Relaxed structures: Fd-3m NdPt2(111) on Ccce AuSn4(010)

5 cells of NdPt2(111) on 3 of AuSn4(010), with [1-21] along [101]; the film is strained by +1.1% and −2.7% in the plane and +0.9% along its normal. The learned potential PET-MAD placed the film on the substrate, for up to three pairs of terminations. DFT then relaxed up to 6 Å on each side of the interface, with the rest of the substrate held and the rest of the film rigid, and the same atoms of each slab alone.

The interface (12 Au, 30 Nd, 60 Pt and 48 Sn atoms), relaxed in r2SCAN+rVV10:
150
Lattice="6.5157 6.5326 0 -13.0314 6.5326 0 0 0 38.4" pbc="T T F"
Au -6.519 6.525 7.024
Au -0.003 6.525 7.024
Au -6.519 13.058 7.024
Sn -1.86 1.823 7.41
Sn -4.662 4.697 7.405
Sn 1.854 4.697 7.405
Sn -8.376 8.356 7.41
Sn -1.86 8.356 7.41
Sn -4.662 11.229 7.405
Sn 1.807 1.851 7.465
Sn -8.334 4.671 7.47
Sn -1.818 4.671 7.47
Sn -4.708 8.383 7.465
Sn 1.807 8.383 7.465
Sn -8.334 11.204 7.47
Sn 1.076 1.084 10.27
Sn -2.182 2.194 10.301
Sn -4.335 4.349 10.302
Sn 2.18 4.349 10.302
Sn -7.588 5.458 10.272
Sn -1.073 5.458 10.272
Sn 5.443 5.458 10.272
Sn -5.44 7.616 10.27
Sn 1.076 7.616 10.27
Sn -8.697 8.726 10.301
Sn -2.182 8.726 10.301
Sn -4.335 10.882 10.302
Au -6.516 3.266 11.825
Au 0 3.266 11.825
Au -9.774 6.533 11.825
Au -3.258 6.533 11.825
Au 3.258 6.533 11.825
Au -6.516 9.799 11.825
Sn -4.293 2.291 13.228
Sn -2.25 10.815 13.238
Sn 4.279 4.312 13.261
Sn -1.004 7.604 13.309
Sn -10.837 8.687 13.332
Sn -4.346 8.672 13.344
Sn -2.193 4.371 13.361
Sn 1.093 5.47 13.37
Sn -7.502 7.511 13.367
Sn -5.506 12.03 13.391
Sn -1.109 1.093 13.511
Sn -5.375 5.384 13.649
Sn -7.579 4.575 15.915
Au -1.296 1.946 16.132
Sn -4.068 2.063 16.058
Sn -4.844 7.376 16.072
Sn -11.621 7.823 16.121
Sn -8.509 10.635 16.134
Sn -1.639 4.835 16.244
Sn -0.893 7.719 16.237
Sn -5.302 11.249 16.196
Sn 1.42 5.476 16.289
Sn -7.932 7.625 16.303
Au -3.28 9.543 16.731
Pt -2.906 3.52 18.228
Au -9.844 8.482 18.177
Pt 3.047 4.831 18.299
Sn -5.565 4.377 18.366
Pt -11.855 6.313 18.374
Sn 4.946 6.803 18.377
Pt -6.234 7.118 18.372
Pt -1.152 9.033 18.464
Nd 0.284 3.199 18.64
Nd -9 5.364 18.752
Nd -3.127 6.707 18.759
Nd -6.904 10.053 18.775
Nd 1.594 7.596 18.906
Pt -2.125 1.985 20.519
Pt -1.478 4.607 20.626
Pt -7.944 7.79 20.584
Pt 3.158 3.28 20.655
Pt -4.034 3.895 20.724
Pt 1.165 5.214 20.66
Pt -5.969 5.883 20.732
Pt 6.385 6.545 20.74
Pt -10.579 7.199 20.702
Pt -0.829 7.222 20.683
Pt -5.303 8.454 20.707
Pt -2.745 9.227 20.692
Pt -4.745 11.119 20.676
Pt 3.739 5.876 20.771
Pt -0.138 9.804 20.795
Nd 0.521 2.611 22.166
Nd -7.328 10.499 22.236
Nd -8.579 5.264 22.25
Nd -3.405 6.545 22.276
Nd 1.854 7.873 22.302
Pt -5.529 4.4 22.94
Pt -0.348 5.688 22.868
Pt 4.864 7.066 22.899
Pt -9.43 8.317 22.878
Pt -4.255 9.626 22.893
Nd -6.422 7.468 23.448
Nd -2.477 3.531 23.45
Nd 2.705 4.819 23.468
Nd -11.612 6.154 23.466
Nd -1.201 8.762 23.463
Pt -0.531 1.586 25.113
Pt 2.074 2.244 25.121
Pt -5.1 2.894 25.118
Pt 0.113 4.201 25.118
Pt -7.048 4.857 25.121
Pt -4.441 5.506 25.113
Pt 5.326 5.507 25.118
Pt -1.836 6.163 25.121
Pt -9.009 6.814 25.118
Pt 0.772 6.812 25.113
Pt 3.377 7.47 25.121
Pt -3.796 8.12 25.118
Pt -8.35 9.425 25.113
Pt -5.745 10.083 25.121
Pt -3.137 10.732 25.113
Nd -2.492 3.554 26.819
Nd 2.72 4.86 26.819
Nd -11.614 6.167 26.819
Nd -6.402 7.473 26.819
Nd -1.189 8.78 26.819
Pt 0.561 2.692 27.393
Pt -8.561 5.305 27.393
Pt -3.348 6.612 27.393
Pt 1.864 7.918 27.393
Pt -7.258 10.531 27.393
Nd -5.51 4.455 27.931
Nd -0.297 5.761 27.931
Nd 4.915 7.067 27.931
Nd -9.419 8.374 27.931
Nd -4.207 9.681 27.931
Pt 1.028 1.176 29.695
Pt -3.54 2.501 29.707
Pt -0.948 3.14 29.698
Pt 1.672 3.808 29.707
Pt 4.265 4.447 29.698
Pt -2.882 5.096 29.695
Pt -10.07 5.753 29.698
Pt -7.45 6.421 29.707
Pt 2.331 6.402 29.695
Pt -4.857 7.06 29.698
Pt -2.237 7.727 29.707
Pt 0.356 8.366 29.698
Pt -6.791 9.015 29.695
Pt -1.579 10.322 29.695
Pt -6.147 11.647 29.707
Nd -5.523 4.435 31.233
Nd -0.31 5.742 31.233
Nd 4.902 7.048 31.233
Nd -9.432 8.355 31.233
Nd -4.22 9.661 31.233

The strained slab of Fd-3m NdPt2(111) alone (30 Nd and 60 Pt atoms), relaxed in r2SCAN+rVV10:
90
Lattice="6.5157 6.5326 0 -13.0314 6.5326 0 0 0 25.92" pbc="T T F"
Pt -2.535 3.494 6.642
Pt 2.679 4.803 6.641
Pt -11.658 6.113 6.641
Pt -6.446 7.415 6.642
Pt -1.231 8.719 6.642
Nd 0.51 2.656 7.059
Nd -8.615 5.277 7.06
Nd -3.4 6.582 7.06
Nd 1.813 7.887 7.059
Nd -7.314 10.5 7.059
Pt -2.119 1.993 8.862
Pt 3.093 3.3 8.862
Pt -4.026 3.975 8.858
Pt -1.425 4.579 8.871
Pt 1.186 5.282 8.858
Pt -6.029 5.912 8.862
Pt 3.788 5.885 8.871
Pt 6.399 6.589 8.858
Pt -10.546 7.191 8.871
Pt -0.816 7.219 8.862
Pt -7.935 7.897 8.858
Pt -5.333 8.498 8.871
Pt -2.722 9.203 8.857
Pt -0.121 9.805 8.871
Pt -4.726 11.139 8.861
Nd 0.525 2.649 10.46
Nd -8.596 5.261 10.46
Nd -3.384 6.567 10.46
Nd 1.829 7.874 10.46
Nd -7.293 10.487 10.46
Pt -5.545 4.404 11.05
Pt -0.332 5.711 11.05
Pt 4.88 7.017 11.05
Pt -9.454 8.324 11.05
Pt -4.242 9.63 11.05
Nd -2.494 3.538 11.624
Nd 2.719 4.845 11.624
Nd -11.615 6.151 11.624
Nd -6.403 7.457 11.624
Nd -1.191 8.764 11.624
Pt -0.531 1.584 13.274
Pt 2.074 2.242 13.283
Pt -5.1 2.892 13.279
Pt 0.113 4.199 13.279
Pt -7.048 4.855 13.283
Pt -4.441 5.504 13.274
Pt 5.325 5.505 13.279
Pt -1.836 6.161 13.283
Pt -9.009 6.812 13.279
Pt 0.772 6.81 13.274
Pt 3.377 7.468 13.283
Pt -3.797 8.118 13.279
Pt -8.35 9.423 13.274
Pt -5.745 10.081 13.283
Pt -3.138 10.73 13.274
Nd -2.493 3.551 14.981
Nd 2.72 4.858 14.981
Nd -11.615 6.164 14.981
Nd -6.402 7.471 14.981
Nd -1.189 8.777 14.981
Pt 0.561 2.69 15.554
Pt -8.561 5.303 15.554
Pt -3.349 6.61 15.554
Pt 1.864 7.916 15.554
Pt -7.258 10.529 15.554
Nd -5.51 4.452 16.093
Nd -0.297 5.759 16.093
Nd 4.915 7.065 16.093
Nd -9.419 8.372 16.093
Nd -4.207 9.678 16.093
Pt 1.027 1.174 17.857
Pt -3.541 2.499 17.869
Pt -0.948 3.138 17.86
Pt 1.672 3.805 17.869
Pt 4.265 4.445 17.86
Pt -2.882 5.094 17.857
Pt -10.07 5.751 17.86
Pt -7.45 6.418 17.869
Pt 2.33 6.4 17.857
Pt -4.857 7.058 17.86
Pt -2.237 7.725 17.869
Pt 0.355 8.364 17.86
Pt -6.792 9.013 17.857
Pt -1.579 10.32 17.857
Pt -6.147 11.645 17.869
Nd -5.523 4.433 19.394
Nd -0.31 5.74 19.394
Nd 4.902 7.046 19.394
Nd -9.432 8.353 19.394
Nd -4.22 9.659 19.394

The interface (12 Au, 30 Nd, 60 Pt and 48 Sn atoms), relaxed in r2SCAN+rVV10:
150
Lattice="6.5157 6.5326 0 -13.0314 6.5326 0 0 0 38.4" pbc="T T F"
Au -6.519 6.525 6.826
Au -0.003 6.525 6.826
Au -6.519 13.058 6.826
Sn -1.86 1.823 7.212
Sn -4.662 4.697 7.207
Sn 1.854 4.697 7.207
Sn -8.376 8.356 7.212
Sn -1.86 8.356 7.212
Sn -4.662 11.229 7.207
Sn 1.807 1.851 7.267
Sn -8.334 4.671 7.271
Sn -1.818 4.671 7.271
Sn -4.708 8.383 7.267
Sn 1.807 8.383 7.267
Sn -8.334 11.204 7.271
Sn 1.076 1.084 10.072
Sn -2.182 2.194 10.103
Sn -4.335 4.349 10.104
Sn 2.18 4.349 10.104
Sn -7.588 5.458 10.074
Sn -1.073 5.458 10.074
Sn 5.443 5.458 10.074
Sn -5.44 7.616 10.072
Sn 1.076 7.616 10.072
Sn -8.697 8.726 10.103
Sn -2.182 8.726 10.103
Sn -4.335 10.882 10.104
Au -6.516 3.266 11.627
Au 0 3.266 11.627
Au -9.774 6.533 11.627
Au -3.258 6.533 11.627
Au 3.258 6.533 11.627
Au -6.516 9.799 11.627
Sn 2.256 2.272 13.019
Sn -0.989 7.516 13.034
Sn -2.201 4.269 13.128
Sn -5.474 12.04 13.075
Sn -4.312 2.174 13.158
Sn 4.303 4.415 13.183
Sn -7.487 7.593 13.197
Sn -4.286 8.7 13.249
Sn -1.123 1.186 13.331
Sn -8.653 4.407 13.264
Sn 1.138 5.375 13.254
Sn -5.361 5.39 13.395
Sn 1.076 1.493 15.566
Sn -0.661 4.719 15.572
Sn 1.738 7.602 15.807
Sn -8.849 8.088 15.775
Sn -1.226 7.601 15.934
Sn -5.463 11.495 15.918
Sn 4.709 5.069 16.03
Sn -8.236 5.273 16.179
Sn -4.042 8.109 16.203
Sn -5.17 5.182 16.43
Au -4.161 2.87 17.757
Au -3.762 10.612 17.842
Sn 0.903 3.835 17.945
Au -9.162 9.723 17.912
Sn -1.312 1.823 17.967
Nd -2.328 5.369 18.322
Nd -11.017 7.059 18.423
Nd -6.297 8.643 18.415
Nd 2.92 6.252 18.483
Nd -0.722 9.685 18.45
Pt 5.721 6.683 20.136
Pt -4.811 4.175 20.217
Pt -9.252 5.366 20.205
Pt 0.43 5.467 20.179
Pt -6.676 6.14 20.22
Pt -8.699 8.021 20.21
Pt -3.424 9.312 20.223
Pt -5.377 11.227 20.205
Pt -2.821 2.204 20.253
Pt -0.175 2.796 20.282
Pt 2.451 3.488 20.279
Pt -4.106 6.732 20.262
Pt -1.472 7.394 20.291
Pt 1.104 8.04 20.277
Pt -7.987 10.635 20.272
Nd -2.107 4.752 21.78
Nd 3.112 6.106 21.842
Nd -11.287 7.432 21.813
Nd -6.046 8.71 21.845
Nd -0.828 10.059 21.857
Pt -8.236 6.552 22.428
Pt -6.887 11.799 22.429
Pt -4.311 2.666 22.456
Pt 0.926 3.977 22.463
Pt -3.01 7.897 22.459
Nd -1.248 1.778 23
Nd -5.129 5.694 23.019
Nd 0.059 6.998 23.019
Nd -9.073 9.615 23.018
Nd -3.865 10.93 22.981
Pt 1.361 2.445 24.669
Pt -5.8 3.101 24.672
Pt -3.192 3.75 24.664
Pt -0.588 4.408 24.672
Pt -7.761 5.058 24.669
Pt 2.02 5.057 24.664
Pt 4.625 5.714 24.672
Pt -12.314 6.363 24.664
Pt -2.548 6.365 24.669
Pt -9.71 7.021 24.672
Pt -7.102 7.67 24.664
Pt 2.664 7.671 24.669
Pt -4.497 8.327 24.672
Pt -1.889 8.976 24.664
Pt -6.458 10.284 24.669
Nd -1.242 1.799 26.362
Nd -5.152 5.718 26.362
Nd 0.061 7.025 26.362
Nd -9.061 9.638 26.362
Nd -3.849 10.945 26.362
Pt -2.102 4.851 26.929
Pt 3.111 6.157 26.929
Pt -11.224 7.464 26.929
Pt -6.011 8.77 26.929
Pt -0.799 10.077 26.929
Nd -4.261 2.7 27.581
Nd 0.952 4.007 27.581
Nd -8.17 6.62 27.581
Nd -2.957 7.926 27.581
Nd -6.867 11.846 27.581
Pt 0.312 1.404 29.185
Pt -1.654 3.356 29.19
Pt -6.199 4.66 29.177
Pt 3.559 4.663 29.19
Pt -3.597 5.324 29.185
Pt -10.776 5.969 29.19
Pt -0.986 5.967 29.177
Pt 1.615 6.63 29.185
Pt -5.563 7.276 29.19
Pt 4.226 7.274 29.177
Pt -10.108 8.58 29.177
Pt -0.351 8.582 29.19
Pt -7.507 9.243 29.185
Pt -4.896 9.886 29.177
Pt -2.294 10.55 29.185
Nd -4.24 2.72 31.156
Nd 0.972 4.026 31.156
Nd -8.15 6.639 31.156
Nd -2.937 7.946 31.156
Nd -6.847 11.866 31.156
Pt -1.175 1.862 31.42
Pt -5.085 5.782 31.42
Pt 0.128 7.088 31.42
Pt -8.994 9.701 31.42
Pt -3.781 11.008 31.42

The strained slab of Fd-3m NdPt2(111) alone (30 Nd and 60 Pt atoms), relaxed in r2SCAN+rVV10:
90
Lattice="6.5157 6.5326 0 -13.0314 6.5326 0 0 0 25.92" pbc="T T F"
Nd -2.148 4.8 6.68
Nd 3.066 6.108 6.679
Nd -11.271 7.417 6.68
Nd -6.059 8.724 6.676
Nd -0.846 10.03 6.676
Pt -2.721 2.327 8.18
Pt -0.073 2.704 8.178
Pt 2.491 3.633 8.179
Pt -4.899 4.11 8.172
Pt -9.196 5.318 8.178
Pt 0.312 5.417 8.171
Pt -6.63 6.245 8.18
Pt -3.982 6.624 8.178
Pt 5.524 6.724 8.171
Pt -1.417 7.552 8.181
Pt 1.231 7.929 8.177
Pt -8.81 8.03 8.172
Pt -3.598 9.337 8.172
Pt -7.893 10.544 8.179
Pt -5.328 11.473 8.18
Nd -2.128 4.818 9.915
Nd 3.084 6.123 9.914
Nd -11.25 7.43 9.914
Nd -6.038 8.736 9.912
Nd -0.825 10.043 9.912
Pt -4.297 2.644 10.398
Pt 0.915 3.951 10.398
Pt -8.206 6.564 10.398
Pt -2.994 7.87 10.398
Pt -6.904 11.79 10.398
Nd -1.238 1.787 10.981
Nd -5.147 5.706 10.98
Nd 0.065 7.014 10.98
Nd -9.056 9.626 10.982
Nd -3.844 10.932 10.982
Pt 1.366 2.437 12.649
Pt -3.187 3.742 12.644
Pt 2.025 5.049 12.644
Pt -7.756 5.05 12.649
Pt -12.309 6.355 12.644
Pt -2.543 6.357 12.649
Pt -7.097 7.662 12.644
Pt 2.669 7.663 12.649
Pt -1.884 8.968 12.644
Pt -6.453 10.276 12.649
Pt -5.795 3.093 12.652
Pt -0.582 4.4 12.652
Pt 4.63 5.706 12.652
Pt -9.704 7.013 12.652
Pt -4.492 8.319 12.652
Nd -1.237 1.791 14.342
Nd -5.147 5.71 14.342
Nd 0.066 7.017 14.342
Nd -9.056 9.63 14.342
Nd -3.844 10.937 14.342
Pt -2.097 4.843 14.909
Pt 3.116 6.149 14.909
Pt -11.219 7.456 14.909
Pt -6.006 8.762 14.909
Pt -0.794 10.069 14.909
Nd -4.256 2.692 15.561
Nd 0.957 3.999 15.561
Nd -8.165 6.612 15.561
Nd -2.952 7.918 15.561
Nd -6.862 11.838 15.561
Pt 0.317 1.396 17.165
Pt -1.649 3.348 17.17
Pt -6.194 4.652 17.156
Pt 3.564 4.655 17.17
Pt -3.592 5.316 17.165
Pt -10.771 5.961 17.17
Pt -0.981 5.959 17.156
Pt 1.621 6.622 17.165
Pt -5.558 7.268 17.17
Pt 4.232 7.266 17.156
Pt -10.103 8.572 17.156
Pt -0.346 8.574 17.17
Pt -7.501 9.235 17.165
Pt -4.89 9.879 17.156
Pt -2.289 10.542 17.165
Nd -4.235 2.712 19.136
Nd 0.977 4.018 19.136
Nd -8.145 6.631 19.136
Nd -2.932 7.938 19.136
Nd -6.841 11.858 19.136
Pt -1.17 1.854 19.4
Pt -5.08 5.774 19.4
Pt 0.133 7.08 19.4
Pt -8.989 9.693 19.4
Pt -3.776 11 19.4

The interface (12 Au, 30 Nd, 60 Pt and 48 Sn atoms), relaxed in r2SCAN+rVV10:
150
Lattice="6.5157 6.5326 0 -13.0314 6.5326 0 0 0 38.4" pbc="T T F"
Au -6.519 6.525 7.27
Au -0.003 6.525 7.27
Au -6.519 13.058 7.27
Sn -1.86 1.823 7.656
Sn 1.807 1.851 7.712
Sn -8.334 4.671 7.716
Sn -4.662 4.697 7.651
Sn -1.818 4.671 7.716
Sn 1.854 4.697 7.651
Sn -8.376 8.356 7.656
Sn -4.708 8.383 7.712
Sn -1.86 8.356 7.656
Sn 1.807 8.383 7.712
Sn -8.334 11.204 7.716
Sn -4.662 11.229 7.651
Sn 1.076 1.084 10.517
Sn -2.182 2.194 10.547
Sn -4.335 4.349 10.548
Sn 2.18 4.349 10.548
Sn -7.588 5.458 10.518
Sn -1.073 5.458 10.518
Sn 5.443 5.458 10.518
Sn -5.44 7.616 10.517
Sn 1.076 7.616 10.517
Sn -8.697 8.726 10.547
Sn -2.182 8.726 10.547
Sn -4.335 10.882 10.548
Au -6.516 3.266 12.071
Au 0 3.266 12.071
Au -9.774 6.533 12.071
Au -3.258 6.533 12.071
Au 3.258 6.533 12.071
Au -6.516 9.799 12.071
Sn -4.21 2.34 13.445
Sn 1.017 5.462 13.513
Sn -1.074 7.588 13.53
Sn -8.758 10.806 13.472
Sn -2.243 10.846 13.505
Sn -4.389 8.68 13.61
Sn -7.62 7.597 13.749
Sn -10.965 8.552 13.719
Sn -1.175 1.211 13.805
Sn -5.309 5.388 13.797
Sn -2.112 4.445 13.902
Sn -5.384 11.895 13.863
Sn -8.031 5.141 16.172
Sn 1.756 8.298 16.153
Sn -7.977 11.496 16.157
Sn 1.466 5.412 16.375
Sn -1.197 8.337 16.392
Sn -5.059 8.196 16.453
Sn -11.362 7.877 16.723
Sn -8.041 8.246 16.75
Sn -1.499 1.157 17.226
Sn -5.129 11.456 17.218
Au -2.985 3.574 17.302
Sn -5.334 5.203 17.272
Sn -1.23 5.657 17.387
Au 3.033 3.726 17.632
Au -2.977 9.795 17.715
Nd 0.228 3.3 18.957
Nd -8.978 6.069 19.116
Nd -3.516 7.189 19.223
Nd 1.462 8.56 19.312
Nd -7.666 11.227 19.385
Pt -1.946 1.116 19.815
Pt -5.837 5.108 19.832
Pt -4.695 10.483 19.786
Pt -0.597 6.391 19.865
Pt -9.765 8.868 19.87
Nd -6.631 8.105 20.402
Nd -2.743 4.187 20.497
Nd 2.338 5.468 20.454
Nd -1.571 9.593 20.486
Nd -11.965 6.908 20.555
Pt 3.046 8.165 22.042
Pt -4.117 8.82 21.983
Pt -0.851 2.295 22.052
Pt 1.754 2.944 22.108
Pt -5.39 3.595 22.076
Pt -0.19 4.897 22.12
Pt -7.365 5.566 22.073
Pt -4.749 6.215 22.074
Pt 4.976 6.202 22.125
Pt -2.153 6.87 22.081
Pt -9.312 7.496 22.128
Pt 0.451 7.528 22.08
Pt -8.659 10.101 22.067
Pt -6.068 10.79 22.103
Pt -3.453 11.431 22.091
Nd -2.813 4.263 23.802
Nd 2.409 5.563 23.792
Nd -11.922 6.857 23.831
Nd -6.704 8.167 23.773
Nd -1.492 9.479 23.784
Pt 0.23 3.368 24.341
Pt -8.867 5.991 24.346
Pt -3.673 7.341 24.322
Pt 1.559 8.607 24.335
Pt -7.576 11.204 24.341
Nd -1.914 1.225 24.87
Nd -5.823 5.145 24.87
Nd -0.61 6.451 24.87
Nd -9.732 9.064 24.87
Nd -4.52 10.371 24.87
Pt -3.87 3.172 26.549
Pt 1.342 4.478 26.549
Pt -7.78 7.091 26.549
Pt -2.567 8.398 26.549
Pt -6.477 12.318 26.549
Pt 0.683 1.867 26.554
Pt -1.265 3.829 26.558
Pt -8.439 4.48 26.554
Pt 3.947 5.136 26.558
Pt -3.226 5.786 26.554
Pt -10.387 6.442 26.558
Pt 1.986 7.093 26.554
Pt -5.175 7.749 26.558
Pt 0.038 9.056 26.558
Pt -7.136 9.706 26.554
Nd -1.911 1.228 28.287
Nd -5.82 5.147 28.287
Nd -0.608 6.454 28.287
Nd -9.73 9.067 28.287
Nd -4.517 10.373 28.287
Pt -2.782 4.272 28.781
Pt 2.431 5.578 28.781
Pt -11.904 6.885 28.781
Pt -6.691 8.191 28.781
Pt -1.479 9.498 28.781
Nd 0.283 3.435 29.866
Nd -8.839 6.048 29.866
Nd -3.626 7.355 29.866
Nd 1.586 8.661 29.866
Nd -7.536 11.274 29.866
Pt -0.385 0.833 31.013
Pt -2.308 2.759 31.017
Pt -6.865 4.101 30.989
Pt 2.905 4.065 31.017
Pt -4.294 4.753 31.013
Pt -1.652 5.407 30.989
Pt 0.918 6.059 31.013
Pt -6.217 6.678 31.017
Pt 3.56 6.714 30.989
Pt -10.774 8.021 30.989
Pt -1.004 7.985 31.017
Pt -8.204 8.672 31.013
Pt -5.562 9.327 30.989
Pt -2.991 9.979 31.013
Pt -4.914 11.904 31.017

The strained slab of Fd-3m NdPt2(111) alone (30 Nd and 60 Pt atoms), relaxed in r2SCAN+rVV10:
90
Lattice="6.5157 6.5326 0 -13.0314 6.5326 0 0 0 25.6" pbc="T T F"
Nd 0.193 3.354 7.066
Nd -8.932 5.981 7.074
Nd -3.699 7.265 7.079
Nd 1.496 8.578 7.078
Nd -7.619 11.187 7.076
Pt -1.938 1.214 7.594
Pt -5.836 5.133 7.595
Pt -0.637 6.429 7.594
Pt -9.768 9.049 7.593
Pt -4.549 10.379 7.595
Nd -2.806 4.262 8.3
Nd 2.404 5.57 8.296
Nd -11.936 6.887 8.298
Nd -6.71 8.186 8.301
Nd -1.509 9.509 8.301
Pt -0.851 2.316 9.858
Pt 1.752 2.965 9.868
Pt -5.407 3.616 9.869
Pt -0.194 4.923 9.872
Pt -7.373 5.576 9.856
Pt -4.761 6.233 9.865
Pt 5.017 6.228 9.867
Pt -2.158 6.882 9.861
Pt -9.318 7.535 9.866
Pt 0.45 7.543 9.852
Pt 3.054 8.188 9.863
Pt -4.105 8.84 9.856
Pt -8.667 10.153 9.851
Pt -6.067 10.804 9.867
Pt -3.458 11.46 9.865
Nd -2.805 4.275 11.602
Nd 2.409 5.582 11.601
Nd -11.925 6.886 11.602
Nd -6.712 8.194 11.601
Nd -1.5 9.5 11.6
Pt 0.238 3.404 12.124
Pt -8.879 6.02 12.123
Pt -3.669 7.33 12.122
Pt 1.541 8.63 12.122
Pt -7.583 11.243 12.122
Nd -1.916 1.248 12.662
Nd -5.825 5.167 12.662
Nd -0.613 6.474 12.662
Nd -9.735 9.087 12.662
Nd -4.522 10.393 12.662
Pt 0.681 1.889 14.347
Pt -3.873 3.194 14.341
Pt -1.268 3.852 14.35
Pt -8.441 4.502 14.347
Pt 1.34 4.501 14.341
Pt 3.945 5.158 14.35
Pt -3.229 5.809 14.347
Pt -10.39 6.465 14.35
Pt -7.782 7.114 14.341
Pt 1.984 7.115 14.347
Pt -5.177 7.771 14.35
Pt -2.57 8.42 14.341
Pt 0.035 9.078 14.35
Pt -7.138 9.728 14.347
Pt -6.479 12.34 14.341
Nd -1.913 1.25 16.079
Nd -5.823 5.169 16.079
Nd -0.61 6.476 16.079
Nd -9.732 9.089 16.079
Nd -4.52 10.396 16.079
Pt -2.784 4.294 16.574
Pt 2.428 5.601 16.574
Pt -11.906 6.907 16.574
Pt -6.694 8.214 16.574
Pt -1.481 9.52 16.574
Nd 0.281 3.457 17.658
Nd -8.841 6.07 17.658
Nd -3.629 7.377 17.658
Nd 1.584 8.684 17.658
Nd -7.538 11.296 17.658
Pt -0.387 0.855 18.805
Pt -2.31 2.781 18.809
Pt -6.867 4.123 18.782
Pt 2.902 4.088 18.809
Pt -4.297 4.775 18.805
Pt -1.655 5.43 18.782
Pt 0.916 6.082 18.805
Pt -6.22 6.701 18.809
Pt 3.558 6.736 18.782
Pt -10.777 8.043 18.782
Pt -1.007 8.007 18.809
Pt -8.206 8.694 18.805
Pt -5.564 9.349 18.782
Pt -2.993 10.001 18.805
Pt -4.916 11.927 18.809
